Crystal record: La2CoRu2Ni (C2/m)

La2CoRu2Ni was derived from La2Ru3Ni (R-3m; itself a constructed crystal) by replacing 33.3% of the Ru by Ir in an ordered pattern, then replacing Ir by Co.

We optimised the atoms and lattice with plane-wave r2SCAN in VASP, keeping the symmetry. For comparison we relaxed it with PBEsol (VASP), the machine-learned potential MACE-MPA-0 and optPBE-vdW (VASP).

Computing times, on virtual CPUs of a shared Intel Xeon server
Method | k-points | One run
r2SCAN (VASP) | 9×9×9 | not given
PBEsol (VASP) | 9×9×9 | not given
optPBE-vdW (VASP) | 9×9×9 | not given
MACE-MPA-0 | n/a | under 1 s on 1 CPU
PBEsol+DMFT (w2dynamics) | 8×8×8 | 16 min on 8 CPUs
One run is the wall time to compute the 6-atom cell from scratch, at fixed geometry with those k-points, plus any analysis of its bands, orbitals and charges, which differs between methods. DMFT's k-points and times are for primitive cells, which can have fewer atoms, and one run covers its bands and all the iterations of its loop.

r2SCAN tends to overstate a metal's moments. optPBE-vdW is a nonlocal van der Waals functional whose exchange was fitted to molecular dimers. The density of states is a broadened average over interpolated bands, and can be 20% or more from the value at the Fermi level itself. The spins were started parallel, and another order may lie lower.

The crystal is monoclinic (C2/m). Its primitive cell in POSCAR format:
La2CoRu2Ni
1.0
2.5967 1.4624 4.5564
-2.5967 1.4624 4.5564
0 -3.0444 4.5942
Ni Co Ru La
1 1 2 2
Direct
0 0 0
0 0 0.5
0.5 0 0
0 0.5 0
0.3827 0.3827 0.3707
0.6173 0.6173 0.6293

Formation energy (eV/atom): r2SCAN gives −0.190, PBEsol gives −0.174, MACE-MPA-0 gives −0.186, optPBE-vdW gives −0.228
Spin moment per atom (μB): r2SCAN gives 0.28, PBEsol gives 0.17, optPBE-vdW gives 0.19
Volume per atom (Å³): r2SCAN gives 17.82, PBEsol gives 16.97, MACE-MPA-0 gives 17.88, optPBE-vdW gives 18.07
Bulk modulus (GPa): MACE-MPA-0 gives 113
Density of states at E_F (states/eV per atom): r2SCAN gives 0.63, PBEsol gives 0.80, optPBE-vdW gives 0.79

It has no band gap in r2SCAN, and the states at the Fermi level are mainly Ru d and Co d. Dynamical mean-field theory (PBEsol+DMFT in w2dynamics; U = 7.3 eV and J = 0.88 eV on Co d; U = 8.5 eV and J = 0.93 eV on Ni d; U = 4.7 eV and J = 0.62 eV on Ru d; no 4f states) describes the paramagnet at 600 K. Such results depend on U and J. The paramagnet is a metal whose quasiparticles are damped, so its mass enhancement is rough. It has a mass enhancement of 2.3 and unscreened d moments of up to 1.0 μB.

At 0 K, MACE-MPA-0 finds no imaginary vibration in a supercell of 48 atoms.